Relaxed structures: Fdd2 PdF4(100) on Pnma LaGaO3(110)

2 cells of PdF4(100) on 1 of LaGaO3(110), with [001] along [001]; the film is strained by +0.8% and −1.4% in the plane and +0.2% along its normal. The learned potential PET-MAD placed the film on the substrate, for up to three pairs of terminations. DFT then relaxed up to 6 Å on each side of the interface, with the rest of the substrate held and the rest of the film rigid, and the same atoms of each slab alone.

The interface (80 F, 18 Ga, 18 La, 54 O and 20 Pd atoms), relaxed in r2SCAN+rVV10:
190
Lattice="5.5103 0 0 0 9.5152 0 0 0 57.6" pbc="T T F"
O 2.406 6.041 7.013
La 0.14 6.249 7.145
O 4.608 8.413 7.089
O 4.757 4.139 7.276
Ga 3.097 4.709 8.069
Ga 5.481 9.45 8.266
O 1.237 1.104 8.908
La 2.917 7.907 9.094
O 4.123 5.893 9.166
La 0.02 3.222 9.315
O 3.028 3.272 9.283
O 0.554 7.936 9.283
O 4.084 0.525 9.366
O 1.294 5.295 9.373
Ga 2.732 1.595 10.218
Ga 0.038 6.351 10.411
O 4.102 7.419 11.225
O 2.372 0.034 11.435
La 5.49 0.003 11.441
O 1.475 2.617 11.385
O 4.228 2.115 11.502
O 5.122 4.748 11.466
La 2.717 4.785 11.475
O 1.328 6.92 11.732
Ga 0 3.183 12.567
Ga 2.755 7.941 12.567
O 4.277 8.883 13.402
La 2.784 1.526 13.588
O 1.233 4.294 13.642
O 3.137 6.325 13.647
O 0.382 1.625 13.728
O 3.988 3.656 13.734
La 0.028 6.424 13.787
O 1.522 8.583 13.973
Ga 0 0.01 14.809
Ga 2.755 4.767 14.809
O 3.988 0.952 15.645
La 5.482 3.11 15.831
O 1.522 5.878 15.884
O 5.129 7.91 15.889
O 2.374 3.209 15.971
O 4.277 5.24 15.976
La 2.727 8.009 16.029
O 1.233 0.652 16.215
Ga 2.755 1.594 17.051
Ga 0 6.352 17.051
O 4.277 2.536 17.887
La 2.784 4.695 18.073
O 1.233 7.463 18.126
O 3.137 9.494 18.131
O 0.382 4.794 18.213
O 3.988 6.825 18.218
La 0.028 0.078 18.272
O 1.522 2.236 18.457
Ga 0 3.178 19.293
Ga 2.755 7.936 19.293
O 3.988 4.12 20.129
La 5.482 6.279 20.315
O 5.129 1.563 20.374
O 1.522 9.047 20.368
La 2.727 1.662 20.514
O 2.374 6.378 20.455
O 4.277 8.409 20.46
O 1.233 3.821 20.7
Ga 5.509 0.008 21.538
Ga 2.748 4.751 21.555
O 4.302 5.644 22.372
La 2.774 7.882 22.538
O 3.984 0.52 22.637
O 1.228 1.118 22.601
O 3.081 3.14 22.654
O 0.356 7.947 22.672
La 0.008 3.216 22.776
O 1.534 5.4 22.95
Ga 0.004 6.301 23.768
Ga 2.724 1.575 23.871
O 4.007 7.257 24.535
O 2.387 9.35 24.625
O 4.311 2.051 24.836
La 5.484 9.443 24.808
O 1.429 2.644 24.911
O 5.188 4.683 24.921
La 2.739 4.765 25.074
O 1.164 6.888 25.177
Ga 2.702 7.905 25.873
Ga 5.415 3.017 26.023
F 4.165 8.78 26.712
O 3.118 6.345 26.846
O 1.261 8.593 26.885
O 4.235 3.969 27.144
F 0.091 1.464 27.211
F 1.467 4.128 27.288
La 5.337 6.446 27.343
F 2.558 1.708 27.851
Pd 1.143 0.104 28.454
Pd 2.927 3.527 28.541
F 5.279 8.294 28.946
F 3.276 5.37 29.421
F 2.216 7.939 29.418
F 0.643 5.724 29.53
F 4.498 3.062 29.657
F 3.501 0.637 29.902
F 1.607 3.26 29.86
F 0.769 0.924 30.204
Pd 1.996 6.436 30.672
Pd 4.631 1.633 30.976
F 0.732 7.318 31.686
F 3.231 2.39 31.927
F 3.381 7.252 31.879
F 0.54 2.507 32.049
F 4.765 4.844 32.044
F 1.936 4.927 31.981
F 2.019 0.07 32.091
F 4.789 0.115 32.152
Pd 0.523 4.067 33.144
Pd 3.286 8.784 33.149
F 1.992 3.198 34.215
F 4.747 7.955 34.215
F 3.369 0.821 34.329
F 0.673 0.869 34.281
F 4.812 3.253 34.276
F 0.614 5.579 34.329
F 3.429 5.627 34.281
F 2.057 8.011 34.276
Pd 1.893 1.663 35.411
Pd 4.648 6.42 35.411
F 0.662 2.511 36.505
F 3.353 2.506 36.503
F 0.598 7.264 36.503
F 3.417 7.269 36.505
F 1.974 0.124 36.599
F 4.788 0.131 36.603
F 2.033 4.889 36.603
F 4.729 4.882 36.599
Pd 3.269 4.042 37.694
Pd 0.514 8.799 37.694
F 3.429 0.869 38.838
F 4.747 3.198 38.772
F 2.057 3.253 38.833
F 0.673 5.627 38.838
F 1.992 7.955 38.772
F 4.812 8.011 38.833
F 0.614 0.821 38.886
F 3.369 5.579 38.886
Pd 4.648 1.663 39.968
Pd 1.893 6.42 39.968
F 0.598 2.506 41.06
F 3.417 2.511 41.061
F 0.662 7.269 41.061
F 3.353 7.264 41.06
F 2.033 0.131 41.161
F 4.729 0.124 41.156
F 1.974 4.882 41.156
F 4.788 4.889 41.161
Pd 0.514 4.042 42.251
Pd 3.269 8.799 42.251
F 1.992 3.198 43.329
F 4.747 7.955 43.329
F 3.369 0.821 43.443
F 0.673 0.869 43.395
F 4.812 3.253 43.39
F 0.614 5.579 43.443
F 3.429 5.627 43.395
F 2.057 8.011 43.39
Pd 1.893 1.663 44.525
Pd 4.648 6.42 44.525
F 0.618 2.438 45.603
F 3.373 7.196 45.603
F 1.966 0.113 45.69
F 3.335 2.475 45.668
F 4.721 4.871 45.69
F 0.58 7.232 45.668
F 4.71 0.069 45.862
F 1.955 4.827 45.862
Pd 3.306 4.03 46.841
Pd 0.551 8.787 46.841
F 4.86 3.231 47.79
F 2.105 7.989 47.79
F 0.739 0.804 48.016
F 2.112 3.207 47.993
F 3.494 5.562 48.016
F 4.867 7.965 47.993
F 3.537 0.9 48.498
F 0.782 5.657 48.498
Pd 4.971 1.822 49.184
Pd 2.216 6.58 49.184
F 4.018 2.903 50.32
F 1.262 7.661 50.32
F 5.286 0.605 50.533
F 2.531 5.362 50.533

The strained slab of Fdd2 PdF4(100) alone (80 F and 20 Pd atoms), relaxed in r2SCAN+rVV10:
100
Lattice="5.5103 0 0 0 9.5152 0 0 0 38.4" pbc="T T F"
F 3.803 2.836 7.55
F 1.048 7.593 7.55
F 5.274 0.375 7.725
F 2.519 5.133 7.725
Pd 3.512 4.092 8.868
Pd 0.757 8.849 8.868
F 2.095 3.195 9.601
F 4.851 7.952 9.6
F 3.436 0.756 10.039
F 4.813 3.111 10.033
F 0.681 5.514 10.039
F 2.058 7.869 10.033
F 0.659 0.779 10.223
F 3.414 5.537 10.223
Pd 4.635 1.573 11.195
Pd 1.88 6.331 11.195
F 3.288 2.375 12.181
F 0.533 7.133 12.181
F 0.539 2.408 12.338
F 3.295 7.165 12.338
F 4.664 0.014 12.354
F 4.713 4.747 12.415
F 1.908 4.772 12.354
F 1.958 9.505 12.415
Pd 0.472 3.961 13.498
Pd 3.227 8.718 13.498
F 0.621 0.787 14.631
F 1.94 3.115 14.566
F 4.76 3.171 14.627
F 3.376 5.544 14.631
F 2.004 7.928 14.627
F 4.695 7.873 14.566
F 3.316 0.738 14.68
F 0.561 5.496 14.68
Pd 1.841 1.58 15.761
Pd 4.596 6.337 15.761
F 1.921 0.041 16.95
F 0.61 2.429 16.855
F 3.301 2.424 16.853
F 4.676 4.799 16.95
F 0.546 7.181 16.853
F 3.365 7.186 16.855
F 4.735 0.049 16.954
F 1.98 4.806 16.954
Pd 3.217 3.959 18.044
Pd 0.462 8.716 18.044
F 4.695 3.115 19.123
F 1.94 7.873 19.123
F 0.561 0.738 19.237
F 3.376 0.787 19.188
F 2.004 3.171 19.184
F 0.621 5.544 19.188
F 3.316 5.496 19.237
F 4.76 7.928 19.184
Pd 4.596 1.58 20.319
Pd 1.841 6.337 20.319
F 0.546 2.424 21.41
F 3.365 2.429 21.412
F 0.61 7.186 21.412
F 3.301 7.181 21.41
F 1.98 0.049 21.511
F 4.676 0.041 21.506
F 1.921 4.799 21.506
F 4.735 4.806 21.511
Pd 0.462 3.959 22.601
Pd 3.217 8.716 22.601
F 0.621 0.787 23.745
F 1.94 3.115 23.68
F 4.76 3.171 23.741
F 3.376 5.544 23.745
F 2.004 7.928 23.741
F 4.695 7.873 23.68
F 3.316 0.738 23.794
F 0.561 5.496 23.794
Pd 1.841 1.58 24.875
Pd 4.596 6.337 24.875
F 1.914 0.031 26.041
F 0.565 2.356 25.954
F 3.283 2.392 26.018
F 4.669 4.788 26.041
F 0.527 7.15 26.018
F 3.32 7.113 25.954
F 1.903 4.744 26.213
F 4.658 9.502 26.213
Pd 3.254 3.947 27.192
Pd 0.498 8.705 27.192
F 4.807 3.149 28.141
F 2.052 7.906 28.141
F 2.06 3.124 28.344
F 4.815 7.882 28.344
F 0.686 0.721 28.366
F 3.442 5.479 28.366
F 3.484 0.817 28.849
F 0.729 5.574 28.849
Pd 4.918 1.739 29.534
Pd 2.163 6.497 29.534
F 3.965 2.821 30.671
F 1.21 7.578 30.671
F 5.233 0.522 30.884
F 2.478 5.28 30.884

The interface (80 F, 18 Ga, 18 La, 54 O and 20 Pd atoms), relaxed in r2SCAN+rVV10:
190
Lattice="5.5103 0 0 0 9.5152 0 0 0 57.6" pbc="T T F"
O 5.102 1.419 6.955
La 2.829 1.563 7.055
O 1.742 3.719 7.083
O 1.872 9.005 7.169
Ga 0.242 0.059 8.019
Ga 2.757 4.683 8.203
O 4.142 5.788 8.63
O 3.316 3.125 9.148
La 0.157 3.271 9.087
La 2.728 7.884 9.067
O 3.957 0.415 9.166
O 1.26 1.199 9.188
O 0.288 8.027 9.184
O 1.483 5.425 9.383
Ga 5.452 6.349 10.137
Ga 2.823 1.587 10.285
O 4.006 7.24 11.101
O 5.127 4.717 11.235
O 1.574 2.729 11.339
La 5.478 9.436 11.258
O 2.393 0.014 11.402
O 4.303 2.026 11.457
La 2.724 4.856 11.504
O 1.244 6.99 11.598
Ga 0 3.183 12.469
Ga 2.755 7.941 12.469
O 4.277 8.883 13.304
La 2.784 1.526 13.49
O 1.233 4.294 13.544
O 3.137 6.325 13.549
O 0.382 1.625 13.63
O 3.988 3.656 13.636
La 0.028 6.424 13.689
O 1.522 8.583 13.875
Ga 0 0.01 14.711
Ga 2.755 4.767 14.711
O 3.988 0.952 15.547
La 5.482 3.11 15.732
O 1.522 5.878 15.786
O 5.129 7.91 15.791
O 2.374 3.209 15.873
O 4.277 5.24 15.878
La 2.727 8.009 15.931
O 1.233 0.652 16.117
Ga 2.755 1.594 16.953
Ga 0 6.352 16.953
O 4.277 2.536 17.789
La 2.784 4.695 17.975
O 1.233 7.463 18.028
O 3.137 9.494 18.034
O 0.382 4.794 18.115
O 3.988 6.825 18.12
La 0.028 0.078 18.174
O 1.522 2.236 18.359
Ga 0 3.178 19.195
Ga 2.755 7.936 19.195
O 3.988 4.12 20.031
La 5.482 6.279 20.217
O 5.129 1.563 20.276
O 1.522 9.047 20.27
La 2.727 1.662 20.416
O 2.374 6.378 20.357
O 4.277 8.409 20.362
O 1.233 3.821 20.602
Ga 2.749 4.766 21.423
Ga 5.503 9.488 21.483
O 4.201 5.717 22.331
O 1.277 1.007 22.514
O 3.126 3.114 22.456
O 0.361 7.898 22.509
La 2.758 7.879 22.468
La 0.006 3.243 22.558
O 4.057 0.51 22.778
O 1.473 5.41 22.766
Ga 2.662 1.548 23.702
Ga 0.032 6.369 23.715
O 1.457 2.822 24.475
O 4.088 7.384 24.532
O 5.126 4.669 24.639
La 2.787 4.917 24.732
O 4.136 2.133 24.857
O 1.387 7.148 24.89
La 0.017 9.397 24.974
O 2.397 0.117 25.107
Ga 0.15 3.173 25.779
Ga 2.829 7.876 25.879
O 3.709 2.92 26.059
F 1.172 4.51 26.654
O 0.529 1.681 26.774
F 3.037 6.259 26.828
O 3.993 8.855 27.057
F 1.177 8.707 27.431
La 2.595 1.355 27.614
F 0.061 6.458 27.925
F 2.773 3.604 28.53
Pd 1.437 5.049 28.5
Pd 5.143 8.248 28.584
F 4.764 0.568 29.457
F 0.416 2.981 29.608
F 3.522 7.733 29.643
F 1.883 0.798 29.835
F 4.564 5.335 29.985
F 0.836 7.824 29.972
F 1.825 5.427 30.323
Pd 0.477 1.56 30.868
Pd 3.413 6.337 31.05
F 1.702 2.442 31.928
F 4.58 2.444 31.984
F 4.758 7.17 32.012
F 1.972 7.202 32.127
F 0.51 0.048 32.171
F 3.218 0.032 32.174
F 0.461 4.793 32.223
F 3.25 4.851 32.28
Pd 4.721 3.958 33.276
Pd 1.968 8.738 33.273
F 3.26 3.117 34.342
F 0.505 7.874 34.342
F 4.579 0.788 34.407
F 0.441 3.172 34.403
F 1.824 5.546 34.407
F 3.196 7.929 34.403
F 1.884 0.74 34.456
F 4.639 5.497 34.456
Pd 3.36 1.581 35.538
Pd 0.604 6.339 35.538
F 1.899 2.425 36.629
F 4.59 2.43 36.631
F 1.835 7.188 36.631
F 4.654 7.183 36.629
F 0.465 0.05 36.73
F 3.279 0.043 36.725
F 0.523 4.8 36.725
F 3.22 4.808 36.73
Pd 1.983 3.96 37.82
Pd 4.738 8.718 37.82
F 0.505 3.117 38.899
F 3.26 7.874 38.899
F 4.639 0.74 39.013
F 1.824 0.788 38.964
F 3.196 3.172 38.96
F 1.884 5.497 39.013
F 4.579 5.546 38.964
F 0.441 7.929 38.96
Pd 0.604 1.581 40.094
Pd 3.36 6.339 40.094
F 1.835 2.43 41.188
F 4.654 2.425 41.186
F 1.899 7.183 41.186
F 4.59 7.188 41.188
F 0.523 0.043 41.283
F 3.22 0.05 41.287
F 0.465 4.808 41.287
F 3.279 4.8 41.283
Pd 4.738 3.96 42.377
Pd 1.983 8.718 42.377
F 4.579 0.788 43.521
F 3.26 3.117 43.456
F 0.441 3.172 43.517
F 1.824 5.546 43.521
F 0.505 7.874 43.456
F 3.196 7.929 43.517
F 1.884 0.74 43.57
F 4.639 5.497 43.57
Pd 3.36 1.581 44.651
Pd 0.604 6.339 44.651
F 4.635 2.357 45.73
F 1.88 7.114 45.73
F 3.286 0.032 45.817
F 1.917 2.393 45.794
F 0.531 4.79 45.817
F 4.673 7.151 45.794
F 3.297 4.746 45.989
F 0.542 9.503 45.989
Pd 1.946 3.948 46.968
Pd 4.702 8.706 46.968
F 0.393 3.15 47.917
F 3.148 7.908 47.917
F 4.514 0.723 48.142
F 3.14 3.126 48.12
F 1.759 5.48 48.142
F 0.385 7.883 48.12
F 1.716 0.818 48.625
F 4.471 5.576 48.625
Pd 0.282 1.741 49.31
Pd 3.037 6.498 49.31
F 1.235 2.822 50.447
F 3.99 7.58 50.447
F 5.477 0.523 50.66
F 2.722 5.281 50.66

The interface (80 F, 18 Ga, 18 La, 54 O and 20 Pd atoms), relaxed in r2SCAN+rVV10:
190
Lattice="5.5103 0 0 0 9.5152 0 0 0 57.6" pbc="T T F"
O 5.397 8.693 6.865
La 0.134 6.468 7.232
O 2.514 6.509 7.439
O 0.97 4.206 7.57
Ga 0.012 0.022 8.405
Ga 2.568 4.84 8.396
O 4.361 5.676 9.108
O 1.175 1.106 9.326
O 4.014 0.464 9.423
O 3.152 3.285 9.381
La 2.814 7.848 9.403
O 0.387 7.913 9.432
La 0.051 3.336 9.486
O 1.58 5.501 9.888
Ga 2.762 1.634 10.368
Ga 0.005 6.353 10.603
O 3.995 7.277 11.389
O 2.408 0.038 11.637
La 5.508 0.012 11.596
O 1.499 2.657 11.582
O 4.237 2.099 11.69
O 5.149 4.754 11.664
La 2.75 4.775 11.8
O 1.208 7.063 11.977
Ga 0 3.183 12.771
Ga 2.755 7.941 12.771
O 4.277 8.883 13.606
La 2.784 1.526 13.792
O 1.233 4.294 13.846
O 0.382 1.625 13.932
O 3.988 3.656 13.938
O 3.137 6.325 13.851
La 0.028 6.424 13.991
O 1.522 8.583 14.177
Ga 0 0.01 15.013
Ga 2.755 4.767 15.013
O 3.988 0.952 15.849
La 5.482 3.11 16.034
O 1.522 5.878 16.088
O 5.129 7.91 16.093
O 2.374 3.209 16.174
O 4.277 5.24 16.18
La 2.727 8.009 16.233
O 1.233 0.652 16.419
Ga 2.755 1.594 17.255
Ga 0 6.352 17.255
O 4.277 2.536 18.091
La 2.784 4.695 18.277
O 1.233 7.463 18.33
O 3.137 9.494 18.335
O 0.382 4.794 18.417
O 3.988 6.825 18.422
La 0.028 0.078 18.476
O 1.522 2.236 18.661
Ga 0 3.178 19.497
Ga 2.755 7.936 19.497
O 3.988 4.12 20.333
La 5.482 6.279 20.519
O 5.129 1.563 20.578
O 1.522 9.047 20.572
La 2.727 1.662 20.718
O 2.374 6.378 20.659
O 4.277 8.409 20.664
O 1.233 3.821 20.904
Ga 2.786 4.775 21.747
Ga 0.015 9.503 21.759
O 4.411 5.613 22.529
O 1.333 1.044 22.74
La 2.749 7.928 22.707
La 5.471 3.142 22.912
O 3.038 3.165 22.869
O 0.386 7.953 22.913
O 4.086 0.554 22.964
O 1.714 5.544 23.218
Ga 0.144 6.286 23.987
Ga 2.714 1.484 24.075
O 4.159 7.325 24.593
O 5.247 4.645 24.941
O 1.301 2.444 24.99
O 2.377 9.327 24.991
O 4.147 2.224 25.144
La 2.696 4.453 25.128
La 5.429 9.505 25.127
O 0.964 7.123 25.684
O 3.622 6.673 25.751
Ga 5.493 3.139 26.199
Ga 2.51 8.099 26.406
F 4.033 4.102 27.223
O 1.134 4.268 27.214
O 4.178 8.646 27.189
F 0.008 1.572 27.306
F 1.256 8.809 27.644
La 5.278 6.337 27.67
F 2.51 6.421 27.787
Pd 5.142 0.068 28.689
Pd 2.439 4.613 28.678
F 2.251 2.944 29.711
F 3.929 5.374 29.66
F 3.574 0.729 29.777
F 4.893 2.989 29.784
F 5.053 7.812 29.758
F 0.938 5.578 29.858
F 0.781 0.764 29.989
F 2.203 7.861 29.998
Pd 3.646 2.269 30.967
Pd 0.906 7.095 31.09
F 2.198 1.523 32.129
F 4.893 1.565 32.139
F 3.586 3.878 32.097
F 4.931 6.274 32.135
F 0.765 3.938 32.191
F 2.165 6.316 32.195
F 0.781 8.669 32.236
F 3.517 8.695 32.216
Pd 5.004 4.713 33.287
Pd 2.249 9.487 33.301
F 0.784 0.809 34.365
F 3.475 0.753 34.426
F 2.103 3.137 34.43
F 0.72 5.511 34.426
F 3.539 5.566 34.365
F 4.858 7.895 34.43
F 4.918 3.186 34.479
F 2.163 7.943 34.479
Pd 0.883 2.344 35.561
Pd 3.639 7.102 35.561
F 2.114 1.495 36.654
F 4.933 1.5 36.652
F 0.803 3.883 36.749
F 2.178 6.258 36.652
F 4.87 6.253 36.654
F 3.558 8.64 36.749
F 3.499 3.875 36.753
F 0.744 8.633 36.753
Pd 2.262 4.723 37.843
Pd 5.018 9.48 37.843
F 3.539 0.809 38.922
F 0.784 5.566 38.922
F 0.72 0.753 38.983
F 4.858 3.137 38.987
F 2.163 3.186 39.036
F 3.475 5.511 38.983
F 2.103 7.895 38.987
F 4.918 7.943 39.036
Pd 3.639 2.344 40.118
Pd 0.883 7.102 40.118
F 2.178 1.5 41.209
F 4.87 1.495 41.211
F 2.114 6.253 41.211
F 4.933 6.258 41.209
F 0.744 3.875 41.31
F 3.558 3.883 41.306
F 0.803 8.64 41.306
F 3.499 8.633 41.31
Pd 5.018 4.723 42.4
Pd 2.262 9.48 42.4
F 0.784 0.809 43.479
F 3.475 0.753 43.54
F 2.103 3.137 43.544
F 0.72 5.511 43.54
F 3.539 5.566 43.479
F 4.858 7.895 43.544
F 4.918 3.186 43.593
F 2.163 7.943 43.593
Pd 0.883 2.344 44.675
Pd 3.639 7.102 44.675
F 4.952 1.532 45.818
F 2.159 1.568 45.753
F 0.81 3.893 45.84
F 2.197 6.29 45.818
F 4.914 6.326 45.753
F 3.566 8.651 45.84
F 3.577 3.937 46.012
F 0.821 8.695 46.012
Pd 2.225 4.734 46.991
Pd 4.981 9.492 46.991
F 3.427 0.775 47.94
F 0.672 5.533 47.94
F 0.664 0.8 48.143
F 3.42 5.557 48.143
F 2.038 3.203 48.166
F 4.793 7.96 48.166
F 4.75 3.107 48.648
F 1.995 7.865 48.648
Pd 3.316 2.185 49.333
Pd 0.561 6.942 49.333
F 4.269 1.103 50.47
F 1.514 5.861 50.47
F 3.001 3.402 50.683
F 0.246 8.159 50.683
